Relaxed structures from a DFT study of Al(CH3)2F adsorbed on Al-terminated γ-TiAl(110)

They can include metastable forms and reference structures, such as a clean host or a free molecule. Learned potentials proposed many of the starting structures, and made any amorphous part.

A slab (Al49C2FH6Ti36), relaxed in rev-vdW-DF2 with the first 48 atoms held:
94
Lattice="12.1905 0 0 -4.0635 11.2331 0 0 0 25" pbc="T T F"
Al 0 1.404 6
Al 4.064 1.404 6
Al 8.127 1.404 6
Al 0 4.212 6
Al 4.064 4.212 6
Al 8.127 4.212 6
Al 0 7.021 6
Al 4.064 7.021 6
Al 8.127 7.021 6
Al 0 9.829 6
Al 4.064 9.829 6
Al 8.127 9.829 6
Ti 2.032 0 7.404
Ti 6.095 0 7.404
Ti 10.159 0 7.404
Ti 2.032 2.808 7.404
Ti 6.095 2.808 7.404
Ti 10.159 2.808 7.404
Ti -2.032 5.617 7.404
Ti 2.032 5.617 7.404
Ti 6.095 5.617 7.404
Ti -2.032 8.425 7.404
Ti 2.032 8.425 7.404
Ti 6.095 8.425 7.404
Al 0 1.404 8.808
Al 4.064 1.404 8.808
Al 8.127 1.404 8.808
Al 0 4.212 8.808
Al 4.064 4.212 8.808
Al 8.127 4.212 8.808
Al 0 7.021 8.808
Al 4.064 7.021 8.808
Al 8.127 7.021 8.808
Al 0 9.829 8.808
Al 4.064 9.829 8.808
Al 8.127 9.829 8.808
Ti 2.032 0 10.212
Ti 6.095 0 10.212
Ti 10.159 0 10.212
Ti 2.032 2.808 10.212
Ti 6.095 2.808 10.212
Ti 10.159 2.808 10.212
Ti -2.032 5.617 10.212
Ti 2.032 5.617 10.212
Ti 6.095 5.617 10.212
Ti -2.032 8.425 10.212
Ti 2.032 8.425 10.212
Ti 6.095 8.425 10.212
Al -0.004 1.403 11.625
Al 4.063 1.417 11.645
Al 8.13 1.406 11.63
Al -0.008 4.22 11.644
Al 8.138 4.218 11.649
Al -0.001 7.019 11.631
Al 4.063 7.008 11.635
Al 8.129 7.018 11.63
Al 0.004 9.835 11.632
Al 4.061 9.826 11.629
Al 8.125 9.827 11.631
Al 4.062 4.201 11.652
Ti 2.037 0.003 13.04
Ti 6.096 0.006 13.04
Ti 10.168 2.818 13.043
Ti -2.028 8.435 13.022
Ti 2.045 8.42 13.04
Ti 6.078 8.415 13.039
Ti 6.088 11.227 13.026
Ti 1.973 2.818 13.085
Ti 6.15 2.816 13.09
Ti -2.026 5.624 13.094
Ti 2.028 5.598 13.066
Ti 6.102 5.598 13.066
Al -0.022 1.369 14.341
Al 0.025 7.045 14.329
Al 8.116 7.041 14.327
Al 8.119 9.817 14.347
Al 4.062 1.416 14.362
Al 8.142 1.379 14.355
Al 4.059 4.197 14.388
Al 4.061 7.006 14.369
Al 0.007 9.833 14.356
Al 4.063 9.824 14.354
Al 8.098 4.197 14.53
Al 0.027 4.211 14.591
Al -1.924 5.375 15.921
F 8.781 4.289 16.276
H 0.474 3.373 16.671
C -0.281 4.175 16.767
H 9.309 7.382 17.254
H -1.081 3.688 17.357
H 0.189 4.958 17.38
C -2.022 6.703 17.377
H -1.12 7.335 17.426
H -2.132 6.2 18.353

A slab (Al49C2FH6Ti36), relaxed in rev-vdW-DF2 with the first 48 atoms held:
94
Lattice="12.1905 0 0 -4.0635 11.2331 0 0 0 25" pbc="T T F"
Al 0 1.404 6
Al 4.064 1.404 6
Al 8.127 1.404 6
Al 0 4.212 6
Al 4.064 4.212 6
Al 8.127 4.212 6
Al 0 7.021 6
Al 4.064 7.021 6
Al 8.127 7.021 6
Al 0 9.829 6
Al 4.064 9.829 6
Al 8.127 9.829 6
Ti 2.032 0 7.404
Ti 6.095 0 7.404
Ti 10.159 0 7.404
Ti 2.032 2.808 7.404
Ti 6.095 2.808 7.404
Ti 10.159 2.808 7.404
Ti -2.032 5.617 7.404
Ti 2.032 5.617 7.404
Ti 6.095 5.617 7.404
Ti -2.032 8.425 7.404
Ti 2.032 8.425 7.404
Ti 6.095 8.425 7.404
Al 0 1.404 8.808
Al 4.064 1.404 8.808
Al 8.127 1.404 8.808
Al 0 4.212 8.808
Al 4.064 4.212 8.808
Al 8.127 4.212 8.808
Al 0 7.021 8.808
Al 4.064 7.021 8.808
Al 8.127 7.021 8.808
Al 0 9.829 8.808
Al 4.064 9.829 8.808
Al 8.127 9.829 8.808
Ti 2.032 0 10.212
Ti 6.095 0 10.212
Ti 10.159 0 10.212
Ti 2.032 2.808 10.212
Ti 6.095 2.808 10.212
Ti 10.159 2.808 10.212
Ti -2.032 5.617 10.212
Ti 2.032 5.617 10.212
Ti 6.095 5.617 10.212
Ti -2.032 8.425 10.212
Ti 2.032 8.425 10.212
Ti 6.095 8.425 10.212
Al 0.011 1.41 11.649
Al 4.055 1.411 11.644
Al 0.002 4.209 11.63
Al 4.063 4.21 11.631
Al 8.126 4.2 11.635
Al -0.002 7.018 11.631
Al 4.067 7.027 11.632
Al 8.124 7.018 11.629
Al -0.004 9.828 11.625
Al 4.063 9.842 11.645
Al 8.13 9.831 11.63
Al 8.126 1.393 11.653
Ti 2.041 0.009 13.043
Ti 2.036 5.627 13.022
Ti 6.108 5.611 13.04
Ti 10.141 5.606 13.04
Ti -2.039 8.418 13.026
Ti 2.037 8.428 13.041
Ti 6.096 8.431 13.04
Ti 6.036 0.009 13.086
Ti 10.214 0.008 13.091
Ti 2.038 2.816 13.095
Ti 6.091 2.789 13.065
Ti 10.165 2.789 13.067
Al -0.01 4.232 14.326
Al 4.088 4.237 14.33
Al -0.008 7.008 14.347
Al -0.023 9.793 14.341
Al 8.123 1.388 14.388
Al 8.124 4.197 14.369
Al 4.07 7.025 14.356
Al 8.126 7.015 14.354
Al 4.062 9.841 14.362
Al 8.142 9.804 14.355
Al -0.028 1.388 14.529
Al 4.09 1.402 14.589
Al 2.141 2.563 15.921
F 0.654 1.479 16.277
H 4.555 0.582 16.664
C 3.781 1.364 16.766
H 2.992 0.852 17.35
H 1.143 4.536 17.265
H 4.234 2.15 17.389
C 2.031 3.891 17.377
H 2.907 4.56 17.403
H 1.96 3.39 18.357

A slab (Al49C2FH6Ti36), relaxed in rev-vdW-DF2 with the first 48 atoms held:
94
Lattice="12.1905 0 0 -4.0635 11.2331 0 0 0 25" pbc="T T F"
Al 0 1.404 6
Al 4.064 1.404 6
Al 8.127 1.404 6
Al 0 4.212 6
Al 4.064 4.212 6
Al 8.127 4.212 6
Al 0 7.021 6
Al 4.064 7.021 6
Al 8.127 7.021 6
Al 0 9.829 6
Al 4.064 9.829 6
Al 8.127 9.829 6
Ti 2.032 0 7.404
Ti 6.095 0 7.404
Ti 10.159 0 7.404
Ti 2.032 2.808 7.404
Ti 6.095 2.808 7.404
Ti 10.159 2.808 7.404
Ti -2.032 5.617 7.404
Ti 2.032 5.617 7.404
Ti 6.095 5.617 7.404
Ti -2.032 8.425 7.404
Ti 2.032 8.425 7.404
Ti 6.095 8.425 7.404
Al 0 1.404 8.808
Al 4.064 1.404 8.808
Al 8.127 1.404 8.808
Al 0 4.212 8.808
Al 4.064 4.212 8.808
Al 8.127 4.212 8.808
Al 0 7.021 8.808
Al 4.064 7.021 8.808
Al 8.127 7.021 8.808
Al 0 9.829 8.808
Al 4.064 9.829 8.808
Al 8.127 9.829 8.808
Ti 2.032 0 10.212
Ti 6.095 0 10.212
Ti 10.159 0 10.212
Ti 2.032 2.808 10.212
Ti 6.095 2.808 10.212
Ti 10.159 2.808 10.212
Ti -2.032 5.617 10.212
Ti 2.032 5.617 10.212
Ti 6.095 5.617 10.212
Ti -2.032 8.425 10.212
Ti 2.032 8.425 10.212
Ti 6.095 8.425 10.212
Al -0.003 1.396 11.637
Al 4.063 1.398 11.633
Al 8.131 1.411 11.624
Al 0.002 4.216 11.636
Al 4.061 4.205 11.626
Al 8.129 4.221 11.635
Al 0.007 7.018 11.641
Al 4.068 7.022 11.637
Al 8.118 7.029 11.642
Al 0.007 9.827 11.638
Al 4.068 9.831 11.637
Al 8.118 9.822 11.645
Ti 6.114 0.003 13.049
Ti 2.02 2.796 13.037
Ti 6.094 2.813 13.028
Ti 10.171 2.812 13.04
Ti 6.085 5.619 13.034
Ti 2.052 8.422 13.049
Ti -2.035 5.628 13.062
Ti 2.058 5.61 13.059
Ti -2.01 8.423 13.068
Ti 6.032 8.437 13.116
Ti -2.031 11.219 13.057
Ti 6.085 11.23 13.056
Al 8.124 1.442 14.329
Al 4.057 4.174 14.342
Al -0.001 1.396 14.37
Al 4.071 1.396 14.354
Al 0.008 4.214 14.361
Al 8.123 4.224 14.36
Al 0.032 7.019 14.378
Al 8.111 7.028 14.356
Al 0.033 9.829 14.377
Al 8.134 9.822 14.361
Al 4.001 6.957 14.49
Al 3.987 9.887 14.53
Al 5.724 8.57 15.954
F 4.553 7.127 16.264
H 3.194 10.366 16.6
C 4.22 9.969 16.72
H 4.835 10.807 17.085
H 7.73 7.78 17.406
C 6.984 8.588 17.471
H 4.101 9.229 17.53
H 7.54 9.537 17.544
H 6.432 8.455 18.417

A slab (Al49C2FH6Ti36), relaxed in rev-vdW-DF2 with the first 48 atoms held:
94
Lattice="12.1905 0 0 -4.0635 11.2331 0 0 0 25" pbc="T T F"
Al 0 1.404 6
Al 4.064 1.404 6
Al 8.127 1.404 6
Al 0 4.212 6
Al 4.064 4.212 6
Al 8.127 4.212 6
Al 0 7.021 6
Al 4.064 7.021 6
Al 8.127 7.021 6
Al 0 9.829 6
Al 4.064 9.829 6
Al 8.127 9.829 6
Ti 2.032 0 7.404
Ti 6.095 0 7.404
Ti 10.159 0 7.404
Ti 2.032 2.808 7.404
Ti 6.095 2.808 7.404
Ti 10.159 2.808 7.404
Ti -2.032 5.617 7.404
Ti 2.032 5.617 7.404
Ti 6.095 5.617 7.404
Ti -2.032 8.425 7.404
Ti 2.032 8.425 7.404
Ti 6.095 8.425 7.404
Al 0 1.404 8.808
Al 4.064 1.404 8.808
Al 8.127 1.404 8.808
Al 0 4.212 8.808
Al 4.064 4.212 8.808
Al 8.127 4.212 8.808
Al 0 7.021 8.808
Al 4.064 7.021 8.808
Al 8.127 7.021 8.808
Al 0 9.829 8.808
Al 4.064 9.829 8.808
Al 8.127 9.829 8.808
Ti 2.032 0 10.212
Ti 6.095 0 10.212
Ti 10.159 0 10.212
Ti 2.032 2.808 10.212
Ti 6.095 2.808 10.212
Ti 10.159 2.808 10.212
Ti -2.032 5.617 10.212
Ti 2.032 5.617 10.212
Ti 6.095 5.617 10.212
Ti -2.032 8.425 10.212
Ti 2.032 8.425 10.212
Ti 6.095 8.425 10.212
Al 0.008 1.407 11.638
Al 4.066 1.403 11.637
Al 8.119 1.41 11.645
Al 0.008 4.215 11.64
Al 4.069 4.212 11.637
Al 8.117 4.202 11.642
Al 0.001 7.014 11.637
Al 4.067 7.029 11.627
Al 8.124 7.013 11.634
Al -0.002 9.821 11.624
Al 4.065 9.842 11.637
Al 8.128 9.832 11.633
Ti 2.051 2.812 13.049
Ti 6.087 5.615 13.036
Ti -2.048 8.412 13.037
Ti 2.036 8.434 13.031
Ti 6.105 8.432 13.038
Ti -2.017 11.228 13.048
Ti 6.08 0.004 13.056
Ti 10.167 0.014 13.057
Ti 6.031 2.795 13.116
Ti 10.183 2.81 13.068
Ti 2.063 5.623 13.059
Ti 10.149 5.603 13.06
Al 4.067 7.059 14.345
Al -0.011 9.788 14.328
Al 0.034 1.407 14.378
Al 8.135 1.407 14.361
Al 0.032 4.217 14.377
Al 8.11 4.201 14.355
Al 0.005 7.014 14.352
Al 8.118 7.013 14.367
Al 4.067 9.843 14.364
Al 8.135 9.833 14.361
Al 3.981 1.345 14.53
Al 4.005 4.277 14.491
Al 5.724 2.656 15.952
F 4.556 4.101 16.265
H 3.199 0.843 16.599
C 4.217 1.258 16.718
H 4.844 0.433 17.092
H 7.729 3.435 17.411
H 7.533 1.678 17.542
H 4.083 2.003 17.523
C 6.98 2.629 17.473
H 6.428 2.76 18.419

A slab (Al49C2FH6Ti36), relaxed in rev-vdW-DF2 with the first 48 atoms held:
94
Lattice="12.1905 0 0 -4.0635 11.2331 0 0 0 25" pbc="T T F"
Al 0 1.404 6
Al 4.064 1.404 6
Al 8.127 1.404 6
Al 0 4.212 6
Al 4.064 4.212 6
Al 8.127 4.212 6
Al 0 7.021 6
Al 4.064 7.021 6
Al 8.127 7.021 6
Al 0 9.829 6
Al 4.064 9.829 6
Al 8.127 9.829 6
Ti 2.032 0 7.404
Ti 6.095 0 7.404
Ti 10.159 0 7.404
Ti 2.032 2.808 7.404
Ti 6.095 2.808 7.404
Ti 10.159 2.808 7.404
Ti -2.032 5.617 7.404
Ti 2.032 5.617 7.404
Ti 6.095 5.617 7.404
Ti -2.032 8.425 7.404
Ti 2.032 8.425 7.404
Ti 6.095 8.425 7.404
Al 0 1.404 8.808
Al 4.064 1.404 8.808
Al 8.127 1.404 8.808
Al 0 4.212 8.808
Al 4.064 4.212 8.808
Al 8.127 4.212 8.808
Al 0 7.021 8.808
Al 4.064 7.021 8.808
Al 8.127 7.021 8.808
Al 0 9.829 8.808
Al 4.064 9.829 8.808
Al 8.127 9.829 8.808
Ti 2.032 0 10.212
Ti 6.095 0 10.212
Ti 10.159 0 10.212
Ti 2.032 2.808 10.212
Ti 6.095 2.808 10.212
Ti 10.159 2.808 10.212
Ti -2.032 5.617 10.212
Ti 2.032 5.617 10.212
Ti 6.095 5.617 10.212
Ti -2.032 8.425 10.212
Ti 2.032 8.425 10.212
Ti 6.095 8.425 10.212
Al 0.004 1.411 11.624
Al 4.061 1.396 11.637
Al 8.126 1.398 11.633
Al 0.002 4.222 11.635
Al 4.065 4.216 11.636
Al 8.124 4.206 11.626
Al -0.009 7.029 11.642
Al 4.07 7.018 11.641
Al 8.132 7.022 11.637
Al -0.009 9.822 11.645
Al 4.07 9.827 11.638
Al 8.131 9.831 11.637
Ti 10.177 0.003 13.048
Ti 2.044 2.812 13.04
Ti 6.084 2.796 13.037
Ti 10.157 2.813 13.028
Ti 10.148 5.619 13.034
Ti 6.115 8.422 13.049
Ti 2.028 5.629 13.062
Ti 6.121 5.611 13.059
Ti -2.095 8.438 13.116
Ti 2.054 8.423 13.068
Ti -2.042 11.23 13.056
Ti 2.032 11.219 13.057
Al -0.003 1.443 14.329
Al 8.12 4.174 14.342
Al 4.062 1.397 14.37
Al 8.134 1.396 14.354
Al -0.004 4.224 14.36
Al 4.071 4.214 14.361
Al -0.016 7.028 14.356
Al 4.095 7.02 14.378
Al 0.007 9.822 14.361
Al 4.096 9.829 14.378
Al 8.065 6.957 14.491
Al 8.049 9.888 14.53
Al -2.403 8.573 15.954
F 8.618 7.128 16.264
H 7.257 10.367 16.601
C 8.282 9.97 16.721
H -3.293 10.807 17.086
H -0.385 7.801 17.401
C -1.144 8.597 17.472
H 8.163 9.23 17.531
H -0.603 9.554 17.554
H -1.696 8.447 18.416
